Relaxed point defects in RbC2O2 (C2/m)

Each is one defect in a periodic cell, named by the atoms that it adds and removes. Nearby atoms may have rearranged, and its site needn't be the most stable one. Unless it was free, the lattice is the bulk crystal's, which may come from another functional.

One interstitial O atom (C24O25Rb12, charge -2), loosely relaxed in r2SCAN:
61
Lattice="10.5739 0 -0.1598 -5.0198 -3.4057 -9.0178 0.2671 6.8114 -9.0977" pbc="T T T"
Rb -3.27 3.184 -16.851
Rb 4.085 3.388 -15.098
O 1.618 1.79 -14.745
O -3.792 1.621 -14.545
C 0.909 2.676 -14.205
C 0.907 4.146 -14.178
C -4.44 0.715 -13.966
C -0.261 2.657 -13.307
C -0.25 4.132 -13.265
C 5.025 0.757 -13.162
O -0.974 1.75 -12.819
O -0.943 5.021 -12.711
O 4.529 5.148 -12.716
O 4.392 1.701 -12.62
Rb 7.194 3.413 -12.418
Rb 1.874 0.149 -12.265
Rb 3.775 3.381 -10.367
Rb -1.122 0.208 -10.341
O 6.907 1.598 -10.305
O 1.25 5.122 -10.251
O 6.662 5.201 -10.319
O -3.644 -1.685 -10.188
O 1.509 -1.748 -10.164
O 1.232 1.812 -10.221
C 6.294 -0.795 -9.732
C 6.307 0.678 -9.693
C 6.064 6.113 -9.698
C 0.821 -2.631 -9.597
C 0.662 4.209 -9.563
C 1.061 2.749 -9.218
C 5.231 -0.805 -8.709
C -0.446 4.205 -8.655
C 5.013 6.129 -8.668
C -0.269 -2.616 -8.6
C 5.309 0.661 -8.614
C -0.291 2.794 -8.448
O 2.119 2.793 -8.314
O 9.393 5.158 -8.263
O 4.534 -1.696 -8.164
O 4.377 5.24 -8.053
O -0.925 -1.717 -8.02
O 4.765 1.54 -7.917
Rb 7.169 3.424 -7.901
Rb 1.957 0.132 -7.833
O -0.932 1.894 -7.8
Rb 3.596 3.308 -6.127
Rb -1.384 0.06 -5.852
O 6.652 -1.626 -5.769
O 1.338 -1.757 -5.607
O 6.757 1.654 -5.596
O 1.253 1.685 -5.329
C 6.023 -0.729 -5.15
C 6.066 0.747 -5.078
C 0.585 2.64 -4.87
C 4.929 -0.745 -4.164
C 4.954 0.73 -4.104
C 10.025 2.696 -4.088
O 4.305 1.62 -3.502
O 9.351 1.816 -3.498
Rb 1.818 -0.108 -3.195
Rb 8.974 -0.111 -1.484

One interstitial O atom (C24O25Rb12, charge -4, atomic moments summing to 1.2 μB), loosely relaxed in r2SCAN:
61
Lattice="10.5739 0 -0.1598 -5.0198 -3.4057 -9.0178 0.2671 6.8114 -9.0977" pbc="T T T"
Rb -3.208 3.342 -16.877
Rb 4.106 3.404 -15.077
O 1.613 1.833 -14.96
O -3.884 1.754 -14.352
C 0.929 2.706 -14.356
C 0.972 4.2 -14.262
C 6.053 0.854 -13.893
C -0.184 2.677 -13.423
C -0.138 4.18 -13.335
C 4.801 0.829 -13.134
O -0.872 1.754 -12.881
O 3.983 1.719 -12.763
O 4.721 5.04 -12.682
O -0.784 5.074 -12.713
Rb 1.696 0.025 -12.433
Rb 7.409 3.491 -12.381
Rb -1.45 0.065 -10.521
O 6.56 1.616 -10.538
Rb 3.869 3.356 -10.46
O 1.598 -1.861 -10.246
O -3.792 -1.712 -10.18
O 1.404 1.733 -10.24
O 1.415 5.002 -10.218
O 6.853 5.128 -10.231
C 5.986 0.713 -9.828
C 6.094 -0.819 -9.73
C 6.119 6.014 -9.68
C 0.851 -2.699 -9.645
C 0.879 2.624 -9.48
C 0.851 4.052 -9.491
C 5.013 0.699 -8.791
C 5.007 6.038 -8.77
C -0.256 -2.662 -8.719
C 5.098 -0.822 -8.715
O -1.213 1.813 -8.397
C -0.107 4.058 -8.429
O 4.329 1.579 -8.155
C -0.033 2.506 -8.206
O 4.275 5.179 -8.17
O -0.939 -1.764 -8.128
O 9.76 4.991 -8.066
O 4.461 -1.721 -8.05
Rb 1.952 -0.116 -7.983
Rb 7.13 3.293 -8.006
O 0.66 2.146 -7.066
Rb 3.298 3.337 -6.257
Rb -1.222 0.235 -6.01
O 6.85 -1.654 -5.783
O 6.75 1.615 -5.758
O 1.446 -1.699 -5.659
C 6.148 -0.796 -5.177
C 6.105 0.701 -5.16
O 1.629 2.01 -4.475
C 0.696 2.831 -4.393
C 5.092 -0.842 -4.185
C 5.059 0.657 -4.151
C 9.943 2.788 -3.915
O 4.405 1.517 -3.498
O 9.232 1.875 -3.419
Rb 2.026 -0.258 -3.08
Rb 9.142 -0.127 -1.404

One interstitial O atom (C24O25Rb12, charge -1, atomic moments summing to 0.8 μB), loosely relaxed in r2SCAN:
61
Lattice="10.5739 0 -0.1598 -5.0198 -3.4057 -9.0178 0.2671 6.8114 -9.0977" pbc="T T T"
Rb -3.212 3.307 -16.814
Rb 4.095 3.398 -15.063
O 1.609 1.788 -14.754
O -3.801 1.629 -14.594
C 0.912 2.675 -14.201
C 0.916 4.145 -14.165
C -4.44 0.724 -14.002
C -0.244 2.657 -13.283
C 5.041 0.756 -13.176
C -0.223 4.132 -13.227
O -0.951 1.747 -12.79
O 4.518 5.165 -12.694
O 4.405 1.686 -12.615
O -0.895 5.022 -12.648
Rb 7.219 3.408 -12.417
Rb 1.886 0.106 -12.308
Rb -1.189 0.118 -10.393
Rb 3.921 3.393 -10.403
O 6.885 1.597 -10.282
O 6.65 5.206 -10.307
O -3.669 -1.693 -10.174
O 1.491 -1.727 -10.152
O 1.175 1.837 -10.226
O 1.286 5.1 -10.213
C 6.269 -0.8 -9.721
C 6.281 0.673 -9.678
C 6.049 6.122 -9.694
C 0.809 -2.62 -9.591
C 0.685 4.246 -9.521
C 1.128 2.698 -9.223
C 5.205 -0.81 -8.7
C 4.988 6.131 -8.675
C -0.281 -2.613 -8.595
C 5.274 0.657 -8.607
C -0.42 4.22 -8.616
O 2.145 2.739 -8.375
C -0.303 2.807 -8.431
O 9.384 5.141 -8.277
O 4.512 -1.706 -8.156
O 4.343 5.234 -8.08
O -0.929 -1.708 -8.013
O 4.72 1.538 -7.919
O -0.934 1.888 -7.866
Rb 7.102 3.427 -7.89
Rb 2 0.033 -7.779
Rb 3.643 3.333 -6.077
Rb -1.395 0.034 -5.822
O 6.659 -1.634 -5.737
O 1.338 -1.757 -5.603
O 6.749 1.644 -5.614
O 1.246 1.705 -5.427
C 6.022 -0.733 -5.133
C 6.057 0.743 -5.084
C 0.588 2.649 -4.927
C 4.922 -0.737 -4.152
C 4.941 0.738 -4.116
C 10.05 2.693 -4.118
O 4.284 1.636 -3.532
O 9.386 1.809 -3.525
Rb 1.791 -0.066 -3.23
Rb 8.929 -0.055 -1.489

One interstitial O atom (C24O25Rb12, charge +1, atomic moments summing to 0.8 μB), loosely relaxed in r2SCAN:
61
Lattice="10.5739 0 -0.1598 -5.0198 -3.4057 -9.0178 0.2671 6.8114 -9.0977" pbc="T T T"
Rb -3.085 3.548 -16.653
Rb 4.142 3.334 -15.004
O 1.587 1.735 -14.727
O -3.662 1.672 -14.598
C 0.965 2.63 -14.11
C 1.003 4.105 -14.075
C -4.316 0.757 -14.044
C 5.164 0.72 -13.21
C -0.083 2.628 -13.067
C -0.049 4.104 -13.041
O 4.489 1.596 -12.619
O 4.49 5.199 -12.642
O -0.712 1.734 -12.453
Rb 2.024 -0.118 -12.419
Rb 7.404 3.387 -12.377
O -0.642 5.002 -12.396
Rb 4.274 3.407 -10.481
Rb -1.41 -0.115 -10.379
O 1.402 3.381 -10.324
O 1.505 -1.812 -10.167
O 6.719 1.647 -10.232
O 6.744 5.142 -10.246
O -3.832 -1.623 -10.064
O 1.187 1.168 -10.044
O 1.257 5.595 -10.005
C 0.802 2.275 -9.724
C 0.835 4.495 -9.706
C 6.1 6.048 -9.663
C 0.841 -2.695 -9.578
C 6.096 -0.729 -9.631
C 6.076 0.745 -9.64
C -0.218 2.679 -8.736
C -0.199 4.104 -8.725
C 5 6.066 -8.675
C -0.238 -2.677 -8.569
C 5.03 -0.737 -8.609
C 4.985 0.738 -8.643
O 9.707 4.95 -8.211
O 4.301 1.631 -8.089
O -0.904 1.841 -8.072
O 4.309 5.182 -8.115
O -0.855 -1.768 -7.962
O 4.421 -1.647 -7.993
Rb 7.192 3.399 -7.866
Rb 1.933 -0.152 -7.661
Rb 3.853 3.435 -5.933
Rb -1.382 0.022 -5.844
O 6.656 1.608 -5.74
O 1.341 1.809 -5.695
O 6.744 -1.637 -5.559
O 1.403 -1.812 -5.542
C 6.033 -0.738 -5.055
C 6.001 0.73 -5.127
C 0.7 2.688 -5.072
C 4.89 0.752 -4.154
C 10.195 2.651 -4.224
C 4.898 -0.725 -4.114
O 9.555 1.732 -3.659
O 4.228 1.662 -3.602
Rb 1.746 0.101 -3.309
Rb 8.955 0.089 -1.422

Rb in place of one C atom (C23O24Rb13, charge +1), loosely relaxed in r2SCAN:
60
Lattice="10.5739 0 -0.1598 -5.0198 -3.4057 -9.0178 0.2671 6.8114 -9.0977" pbc="T T T"
Rb -3.244 3.402 -16.816
Rb 4.124 3.182 -14.997
O 1.632 1.673 -14.76
O -3.657 1.635 -14.653
C 1.013 2.597 -14.173
C 1.029 4.071 -14.177
C -4.29 0.707 -14.086
C 5.222 0.687 -13.223
C -0.044 2.615 -13.145
C -0.01 4.09 -13.131
O 4.926 5.195 -12.807
O 4.586 1.582 -12.616
O -0.699 1.718 -12.564
O -0.607 5.002 -12.513
Rb 7.428 3.35 -12.347
Rb 2.146 0.059 -12.225
Rb -1.441 -0.153 -10.615
Rb 4.054 3.465 -10.541
O 6.714 1.588 -10.288
O 1.517 1.852 -10.251
O 1.368 -1.812 -10.237
O 6.693 5.142 -10.24
O -3.892 -1.685 -10.117
O 1.558 5.081 -10.089
C 0.704 -2.703 -9.65
C 6.025 -0.776 -9.72
C 6.041 0.699 -9.722
C 0.818 2.718 -9.665
C 6.012 6.043 -9.693
C 0.84 4.18 -9.591
C -0.393 -2.694 -8.662
C 4.944 -0.766 -8.725
C 4.957 0.71 -8.721
C -0.328 2.681 -8.734
C -0.303 4.155 -8.663
C 4.915 6.055 -8.703
Rb 1.227 0.018 -8.161
O -1.02 1.763 -8.217
O 9.608 5.042 -8.229
O -1.06 -1.788 -8.087
O 4.311 -1.675 -8.114
O 4.34 1.622 -8.103
O 4.275 5.166 -8.09
Rb 7.138 3.42 -7.991
Rb 3.47 -0.048 -5.967
Rb 3.834 3.509 -5.911
Rb -1.434 -0.119 -5.759
O 1.39 -1.834 -5.695
O 1.328 1.733 -5.742
O 6.96 1.773 -5.641
C 0.713 2.637 -5.112
C 6.274 1.134 -4.892
O 6.629 -1.094 -4.711
C 10.23 2.617 -4.243
C 5.539 -0.79 -4.078
C 5.331 0.676 -4.037
O 9.59 1.706 -3.667
O 4.287 1.378 -3.627
Rb 1.711 -0.036 -3.137
Rb 8.858 -0.031 -1.531

Rb in place of one C atom (C23O24Rb13, charge -1), loosely relaxed in r2SCAN:
60
Lattice="10.5739 0 -0.1598 -5.0198 -3.4057 -9.0178 0.2671 6.8114 -9.0977" pbc="T T T"
Rb -3.061 3.318 -16.953
Rb 4.486 3.119 -15.06
O -3.534 1.462 -14.713
O 1.847 1.625 -14.625
C 1.308 4.051 -14.17
C -4.198 0.584 -14.113
C 1.215 2.585 -14.115
C 0.127 4.151 -13.288
C 5.319 0.606 -13.247
C 0.06 2.683 -13.202
Rb 7.281 3.703 -12.795
O -0.553 5.094 -12.816
O 4.729 1.524 -12.612
O -0.674 1.856 -12.615
O 4.863 5.597 -12.305
Rb 2.256 0.013 -12.209
Rb 4.133 3.487 -10.577
Rb -1.41 0.25 -10.294
O 1.508 4.906 -10.32
O 1.47 -1.821 -10.248
O -3.917 -1.587 -10.198
O 6.746 1.726 -10.174
O 1.51 1.685 -10.13
O 6.919 5.091 -10.116
C 5.933 -0.682 -9.893
C 5.988 0.8 -9.786
C 0.848 4.061 -9.669
C 0.876 -2.729 -9.627
C 0.858 2.597 -9.569
C 6.234 6.013 -9.611
C 4.69 -0.687 -9.101
C 4.8 0.77 -8.926
O 3.913 -1.581 -8.687
C -0.246 4.12 -8.683
C -0.219 -2.732 -8.641
C -0.229 2.657 -8.564
C 5.137 6.018 -8.631
O 9.636 5.036 -8.339
O 4.198 1.644 -8.235
O -0.903 -1.812 -8.117
O 4.534 5.1 -8.015
Rb 1.463 -0.104 -7.889
O -0.898 1.814 -7.91
Rb 7.158 3.305 -7.77
Rb 4.362 -0.498 -6.169
O 6.437 -1.995 -6.077
Rb -2.098 -0.252 -5.916
Rb 3.943 3.391 -5.89
O 1.409 1.628 -5.728
O 1.816 -1.933 -5.625
C 0.772 2.521 -5.122
O 6.429 1.432 -5.046
C 10.264 2.539 -4.279
C 5.582 1.034 -4.165
O 9.575 1.655 -3.713
C 4.358 1.334 -3.527
C 4.869 0.008 -3.447
O 3.375 2.135 -3.402
Rb 1.628 -0.043 -3.277
Rb 8.966 -0.146 -1.667

Rb in place of one C atom (C23O24Rb13, charge -3, atomic moments summing to 1.2 μB), loosely relaxed in r2SCAN:
60
Lattice="10.5739 0 -0.1598 -5.0198 -3.4057 -9.0178 0.2671 6.8114 -9.0977" pbc="T T T"
Rb -3.091 3.315 -16.98
Rb 4.476 3.109 -15.023
O -3.521 1.45 -14.676
O 1.835 1.607 -14.635
C 1.298 4.06 -14.163
C -4.204 0.574 -14.08
C 1.195 2.568 -14.106
C 0.132 4.165 -13.298
C 5.303 0.594 -13.247
C 0.051 2.677 -13.219
Rb 7.303 3.664 -12.761
O -0.568 5.103 -12.813
O 4.683 1.507 -12.616
O -0.724 1.866 -12.638
O 4.798 5.51 -12.361
Rb 2.241 0.016 -12.197
Rb 4.083 3.458 -10.52
O 1.455 -1.804 -10.251
O -3.908 -1.55 -10.274
Rb -1.401 0.292 -10.272
O 1.54 4.923 -10.331
O 1.503 1.689 -10.162
O 6.784 1.776 -10.223
O 6.887 5.112 -10.177
C 5.923 -0.653 -9.937
C 6.004 0.865 -9.796
C 0.83 4.096 -9.659
C 0.835 -2.706 -9.623
C 0.825 2.588 -9.563
C 6.194 6.014 -9.621
C 4.727 -0.651 -9.14
C 4.863 0.835 -8.926
O 3.919 -1.531 -8.702
C -0.226 4.154 -8.693
C -0.23 -2.708 -8.642
C -0.224 2.643 -8.578
C 5.128 6.015 -8.64
O 9.645 5.062 -8.297
O 4.259 1.687 -8.176
O -0.916 -1.798 -8.08
O 4.504 5.105 -8.006
Rb 1.475 -0.053 -7.914
O -0.93 1.816 -7.893
Rb 7.2 3.368 -7.855
Rb 4.411 -0.502 -6.221
O 6.444 -2.013 -6.048
Rb -2.063 -0.274 -5.925
Rb 3.94 3.399 -5.88
O 1.448 1.614 -5.692
O 1.83 -1.938 -5.631
C 0.774 2.498 -5.095
O 6.474 1.347 -4.986
C 10.25 2.512 -4.29
C 5.606 0.942 -4.132
O 9.535 1.634 -3.737
C 4.847 -0.082 -3.457
C 4.39 1.266 -3.5
O 3.446 2.105 -3.358
Rb 1.618 -0.058 -3.271
Rb 8.985 -0.145 -1.618

Rb in place of one C atom (C23O24Rb13, charge +2, atomic moments summing to 0.7 μB), relaxed in r2SCAN:
60
Lattice="10.5739 0 -0.1598 -5.0198 -3.4057 -9.0178 0.2671 6.8114 -9.0977" pbc="T T T"
Rb -3.198 3.369 -16.875
Rb 4.053 3.126 -15.078
O 1.576 1.696 -14.795
O -3.677 1.675 -14.66
C 0.967 2.622 -14.201
C 0.996 4.094 -14.193
C -4.298 0.741 -14.088
C 5.208 0.719 -13.231
C -0.093 2.639 -13.177
C -0.072 4.117 -13.177
O 5.028 5.058 -12.73
O 4.568 1.617 -12.633
O -0.735 1.738 -12.589
O -0.696 5.035 -12.59
Rb 2.111 0.1 -12.351
Rb 7.439 3.301 -12.34
Rb -1.488 -0.028 -10.539
Rb 4.011 3.374 -10.458
O 1.374 -1.867 -10.385
O 6.66 1.615 -10.255
O 1.492 1.844 -10.337
O 6.721 5.112 -10.283
O 1.524 5.078 -10.154
O -3.896 -1.658 -10.093
C 0.743 -2.732 -9.721
C 6.021 -0.763 -9.676
C 6.014 0.715 -9.676
C 0.811 2.704 -9.723
C 6.056 6.018 -9.725
C 0.825 4.167 -9.645
C -0.331 -2.692 -8.708
C 4.957 -0.768 -8.661
C 4.946 0.704 -8.658
C -0.298 2.656 -8.75
C -0.297 4.128 -8.69
C 4.967 6.051 -8.727
Rb 1.382 -0.021 -8.302
O -0.955 1.73 -8.201
O 9.607 5.002 -8.249
O -0.989 -1.777 -8.149
O 4.31 5.18 -8.116
O 4.336 -1.68 -8.04
O 4.31 1.6 -8.034
Rb 7.155 3.352 -7.927
Rb 3.807 3.567 -5.957
Rb 3.436 -0.052 -5.932
Rb -1.187 -0.04 -5.894
O 1.388 -1.811 -5.683
O 1.367 1.763 -5.703
O 6.973 1.474 -5.527
C 0.726 2.671 -5.097
C 6.4 0.74 -4.757
O 6.609 -0.698 -4.661
C 10.226 2.648 -4.243
C 5.4 -0.748 -3.851
C 5.254 0.707 -3.849
O 9.583 1.732 -3.674
O 4.326 1.506 -3.562
Rb 1.517 0.011 -3.147
Rb 8.919 -0.029 -1.48

Rb in place of one O atom (C24O23Rb13, charge +1), loosely relaxed in r2SCAN:
60
Lattice="10.5739 0 -0.1598 -5.0198 -3.4057 -9.0178 0.2671 6.8114 -9.0977" pbc="T T T"
Rb -3.27 3.27 -16.816
Rb 4.08 3.463 -15.057
O 1.607 1.777 -14.756
O -3.64 1.624 -14.631
C 0.959 2.645 -14.124
C -4.292 0.758 -13.997
C 0.985 4.113 -14.02
C 5.165 0.81 -13.195
C -0.142 2.597 -13.143
C -0.104 4.061 -13.028
O 4.473 1.735 -12.707
O 4.687 5.128 -12.708
O -0.832 1.678 -12.641
Rb 7.265 3.436 -12.446
O -0.749 4.923 -12.379
Rb 2.047 0.034 -12.331
Rb -1.262 -0.018 -10.514
Rb 3.923 3.455 -10.536
O 6.615 1.591 -10.354
O 1.366 1.685 -10.151
O 6.657 5.205 -10.239
O 1.341 -1.728 -10.139
O -3.921 -1.628 -10.126
O 1.444 4.955 -10.124
C 5.805 -0.758 -9.958
C 5.794 0.717 -9.979
C 6.002 6.1 -9.653
C 0.708 -2.639 -9.552
C 0.738 2.594 -9.557
C 0.767 4.066 -9.551
C 4.689 -0.753 -8.992
C 4.693 0.722 -8.994
C -0.343 2.616 -8.552
C -0.319 4.09 -8.554
C 4.924 6.081 -8.646
C -0.36 -2.665 -8.533
O 4.183 -1.641 -8.262
O 4.196 1.611 -8.259
O 9.623 5.013 -8.139
O 4.278 5.165 -8.079
O -1.007 1.72 -7.958
O -1.001 -1.773 -7.91
Rb 7.084 3.499 -7.891
Rb 7.469 -0.081 -7.739
Rb 1.762 -0.007 -7.719
Rb 3.853 3.33 -5.965
O 6.866 1.601 -5.596
O 1.379 -1.765 -5.455
O 1.417 1.758 -5.399
Rb -0.923 0.031 -5.321
C 6.212 -0.78 -5.112
C 6.209 0.674 -5.035
C 0.753 2.695 -4.876
C 5.115 -0.788 -4.15
C 5.064 0.709 -4.078
C 10.219 2.749 -4.062
O 4.339 1.579 -3.574
O 9.562 1.888 -3.422
Rb 1.958 -0.085 -3.08
Rb 8.858 -0.068 -1.462

Rb in place of one O atom (C24O23Rb13, charge -1), loosely relaxed in r2SCAN:
60
Lattice="10.5739 0 -0.1598 -5.0198 -3.4057 -9.0178 0.2671 6.8114 -9.0977" pbc="T T T"
Rb -3.294 3.161 -16.903
Rb 4.144 3.544 -15.046
O 1.598 1.789 -14.832
O -3.655 1.651 -14.615
C 1 2.664 -14.163
C 1.045 4.133 -14.054
C -4.327 0.783 -13.991
C 5.081 0.826 -13.251
C -0.065 2.626 -13.137
C -0.001 4.091 -13.019
O 4.324 1.725 -12.817
O -0.747 1.713 -12.61
O 4.705 5.153 -12.628
Rb 7.33 3.536 -12.464
O -0.608 4.967 -12.353
Rb 1.933 -0.063 -12.311
Rb 3.947 3.365 -10.566
Rb -1.392 0.004 -10.507
O 6.616 1.644 -10.535
O -3.891 -1.637 -10.169
O 6.74 5.221 -10.183
O 1.322 1.62 -10.127
O 1.433 4.879 -10.134
O 1.399 -1.715 -9.986
C 5.811 -0.757 -9.988
C 5.815 0.777 -10.021
C 0.688 2.538 -9.551
C 0.737 4.001 -9.555
C 6.045 6.097 -9.606
C 0.735 -2.643 -9.468
C 4.781 -0.748 -9.016
C 4.794 0.792 -9.022
C -0.418 2.571 -8.559
C -0.369 4.042 -8.566
C 4.922 6.055 -8.646
C -0.384 -2.696 -8.505
O 4.37 -1.619 -8.154
O 4.276 1.674 -8.246
O 9.6 4.98 -8.143
O 4.266 5.12 -8.114
O -1.082 1.678 -7.951
O -1.068 -1.825 -7.886
Rb 7.007 3.393 -7.949
Rb 1.958 0.03 -7.72
Rb 7.252 -0.263 -7.63
Rb 3.89 3.275 -5.898
O 6.75 1.623 -5.654
O 1.418 -1.74 -5.512
Rb -1.007 0.02 -5.408
O 1.396 1.787 -5.398
C 6.312 -0.774 -4.955
C 6.129 0.7 -5.016
C 0.715 2.718 -4.877
C 5.13 -0.746 -4.081
C 4.999 0.737 -4.093
C 10.151 2.762 -4.11
O 4.324 1.653 -3.477
O 9.469 1.896 -3.5
Rb 2.019 -0.039 -3.102
Rb 8.9 0.026 -1.445

Rb in place of one O atom (C24O23Rb13, charge -3, atomic moments summing to 1.2 μB), loosely relaxed in r2SCAN:
60
Lattice="10.5739 0 -0.1598 -5.0198 -3.4057 -9.0178 0.2671 6.8114 -9.0977" pbc="T T T"
Rb -3.312 3.179 -16.899
Rb 4.098 3.53 -15.067
O 1.642 1.777 -14.821
O -3.637 1.647 -14.571
C 0.985 2.641 -14.156
C -4.344 0.777 -13.992
C 1.034 4.153 -14.048
C 5.065 0.819 -13.262
C -0.072 2.609 -13.181
C -0.006 4.114 -13.062
O 4.333 1.724 -12.788
O 4.726 5.126 -12.663
O -0.796 1.711 -12.637
Rb 7.358 3.547 -12.433
O -0.651 4.978 -12.382
Rb 1.892 -0.024 -12.306
Rb -1.296 0.026 -10.476
O 6.635 1.629 -10.472
Rb 3.907 3.39 -10.507
O -3.909 -1.645 -10.222
O 6.72 5.189 -10.179
O 1.383 1.652 -10.132
O 1.475 4.939 -10.13
O 1.395 -1.74 -9.999
C 5.787 -0.777 -9.994
C 5.789 0.769 -10.008
C 6.025 6.063 -9.559
C 0.706 2.539 -9.502
C 0.744 4.073 -9.508
C 0.713 -2.644 -9.434
C 4.763 -0.774 -9.026
C 4.775 0.778 -9.02
C 4.935 6.036 -8.613
C -0.378 -2.679 -8.489
C -0.335 2.553 -8.536
C -0.301 4.1 -8.548
O 4.276 -1.65 -8.209
O 4.272 1.655 -8.217
O 9.611 5.013 -8.085
O 4.241 5.126 -8.059
O -1.105 -1.814 -7.872
O -1.06 1.667 -7.911
Rb 7.124 3.466 -7.934
Rb 1.885 0.053 -7.774
Rb 7.329 -0.128 -7.706
Rb 3.921 3.279 -5.889
O 6.73 1.642 -5.653
O 1.452 -1.734 -5.524
Rb -0.971 -0.054 -5.453
O 1.392 1.782 -5.41
C 6.29 -0.787 -5.047
C 6.122 0.693 -5.032
C 0.692 2.707 -4.902
C 10.113 2.748 -4.158
C 5.138 -0.756 -4.115
C 5.015 0.717 -4.085
O 9.415 1.883 -3.567
O 4.3 1.639 -3.48
Rb 2.026 -0.106 -3.092
Rb 8.912 -0.056 -1.43

C in place of one Rb atom (C25O24Rb11, charge +1), loosely relaxed in r2SCAN:
60
Lattice="10.5739 0 -0.1598 -5.0198 -3.4057 -9.0178 0.2671 6.8114 -9.0977" pbc="T T T"
C 5.834 2.166 -16.074
O 1.577 1.916 -14.709
Rb 3.877 3.962 -14.735
C 0.854 2.77 -14.134
C 0.785 4.244 -14.078
C 5.203 0.784 -13.376
C -0.255 2.694 -13.159
C -0.284 4.164 -13.081
O 4.585 1.747 -12.909
O -0.894 1.75 -12.62
Rb 1.874 -0.007 -12.461
O -0.922 5.028 -12.428
Rb 7.283 3.428 -12.317
O 4.63 5.332 -12.335
O 1.803 4.534 -10.891
Rb -1.48 -0.093 -10.413
Rb 4.311 3.366 -10.391
O 1.467 -1.778 -10.267
O 1.096 1.444 -10.219
O -4.003 -1.646 -10.148
O 6.713 1.599 -10.13
C 1.101 3.968 -10.058
O 6.878 5.157 -10.11
C 0.722 2.528 -9.796
C 0.842 -2.671 -9.634
C 5.974 -0.777 -9.636
C 6.027 0.695 -9.565
C 6.169 6.083 -9.618
C 0.391 4.297 -8.86
C 5.052 6.094 -8.655
C -0.245 -2.641 -8.633
C 4.873 -0.774 -8.643
C 4.92 0.699 -8.603
C -0.097 2.97 -8.601
O 0.228 5.503 -8.219
O -0.859 -1.697 -8.086
O 4.15 -1.646 -8.11
O 4.423 5.178 -8.075
O 4.244 1.602 -8.037
Rb 1.754 -0.107 -7.804
O -0.8 2.396 -7.762
Rb 7.032 3.441 -7.795
O 0.898 4.436 -6.481
Rb 3.866 3.428 -5.964
Rb -1.542 -0.153 -5.895
O 6.651 1.624 -5.747
O 6.657 -1.657 -5.477
O 1.115 -1.596 -5.51
O 1.351 1.59 -5.503
C 0.543 3.9 -5.292
C 6.014 0.763 -5.085
C 6.037 -0.71 -4.951
C 0.72 2.519 -4.989
C 4.935 0.835 -4.087
C 10.25 2.694 -4.069
C 4.981 -0.623 -3.92
O 4.253 1.78 -3.609
O 9.499 1.931 -3.48
Rb 1.883 0.063 -3.136
Rb 8.944 0.081 -1.447

C in place of one Rb atom (C25O24Rb11, charge -3), loosely relaxed in r2SCAN:
60
Lattice="10.5739 0 -0.1598 -5.0198 -3.4057 -9.0178 0.2671 6.8114 -9.0977" pbc="T T T"
O -4.075 1.642 -15.356
Rb 4.357 3.417 -15.236
O 1.864 1.971 -14.694
C 1.132 2.846 -14.167
C 1.083 4.316 -14.175
C -0.04 2.802 -13.283
C -0.099 4.269 -13.288
C -3.882 0.294 -12.91
C 5.296 0.598 -12.822
O -0.728 1.885 -12.776
O -0.864 5.126 -12.784
O 4.479 5.195 -12.611
Rb 1.931 0.091 -12.456
Rb 7.233 3.238 -12.526
O 4.658 1.605 -12.411
Rb -1.37 0.194 -10.539
O 1.223 4.954 -10.488
O 1.52 -1.752 -10.373
O 1.253 1.696 -10.405
O 6.679 5.175 -10.43
Rb 3.728 3.441 -10.308
O -3.915 -1.57 -10.057
O 6.822 1.716 -10.026
C 6.123 6.112 -9.802
C 0.882 -2.633 -9.744
C 0.647 2.657 -9.733
C 0.715 4.08 -9.72
C 6.027 -0.67 -9.624
C 6.105 0.809 -9.534
C -0.116 -2.588 -8.66
C 4.86 -0.642 -8.712
C 5.158 6.148 -8.683
C 4.963 0.817 -8.614
C -0.234 2.694 -8.614
C -0.012 4.22 -8.336
O 9.476 5.03 -8.342
O 4.076 -1.497 -8.239
O -0.676 -1.634 -8.069
O 4.318 1.721 -8.019
O -0.944 1.821 -8.009
O 4.619 5.25 -7.999
Rb 1.709 0.301 -7.865
Rb 7.198 3.561 -7.86
C 1.152 4.286 -7.321
Rb -1.517 0.037 -5.948
Rb 3.534 3.552 -5.928
O 6.573 1.645 -5.753
O 6.605 -1.628 -5.672
O 1.49 -1.577 -5.608
O 1.258 1.663 -5.354
C 5.945 -0.724 -5.11
C 5.936 0.752 -5.141
C 0.715 2.524 -4.609
C 4.859 -0.718 -4.11
C 4.869 0.757 -4.129
C 9.96 2.598 -4.131
O 9.184 1.721 -3.655
O 4.238 1.668 -3.536
Rb 1.824 0.039 -3.099
Rb 9.064 -0.102 -1.428

C in place of one Rb atom (C25O24Rb11, charge -2, atomic moments summing to 0.7 μB), loosely relaxed in r2SCAN:
60
Lattice="10.5739 0 -0.1598 -5.0198 -3.4057 -9.0178 0.2671 6.8114 -9.0977" pbc="T T T"
O -3.744 2.265 -15.657
Rb 4.277 3.466 -15.179
O 1.8 1.872 -14.722
C 1.109 2.76 -14.162
C 1.079 4.232 -14.171
C -3.941 0.377 -13.225
C -0.02 2.742 -13.218
C -0.059 4.211 -13.231
C 5.253 0.631 -13.048
O -0.691 1.834 -12.671
O -0.783 5.091 -12.701
O 4.602 1.631 -12.643
O 4.4 5.221 -12.615
Rb 7.288 3.276 -12.547
Rb 1.958 0.095 -12.361
Rb -1.384 0.167 -10.447
Rb 3.874 3.408 -10.445
O 6.69 5.138 -10.415
O 1.486 -1.793 -10.33
O 1.372 1.742 -10.254
O 1.343 4.999 -10.295
O -3.961 -1.53 -10.188
O 6.738 1.731 -10.126
C 6.097 6.062 -9.8
C 0.84 -2.685 -9.726
C 5.982 -0.658 -9.716
C 6.038 0.817 -9.617
C 0.834 2.683 -9.527
C 0.903 4.11 -9.523
C 4.853 -0.666 -8.756
C -0.187 -2.654 -8.667
C 4.923 0.8 -8.661
C 5.09 6.08 -8.718
C -0.094 2.703 -8.439
O 9.489 4.974 -8.273
O 4.118 -1.545 -8.25
C 0.024 4.229 -8.175
O -0.756 -1.708 -8.073
O 4.53 5.166 -8.071
O 4.279 1.689 -8.042
Rb 1.73 0.102 -7.868
O -0.893 1.849 -7.945
Rb 7.158 3.487 -7.876
C 1.096 4.6 -7.17
Rb -1.555 -0.033 -5.94
Rb 3.682 3.476 -5.898
O 6.525 1.699 -5.668
O 1.471 -1.674 -5.64
O 6.572 -1.574 -5.604
O 1.253 1.65 -5.505
C 5.899 -0.675 -5.052
C 5.879 0.799 -5.072
C 0.689 2.533 -4.811
C 9.963 2.585 -4.244
C 4.791 -0.679 -4.081
C 4.789 0.796 -4.08
O 9.277 1.717 -3.65
O 4.138 1.698 -3.494
Rb 1.706 0.012 -3.152
Rb 9.051 -0.127 -1.395
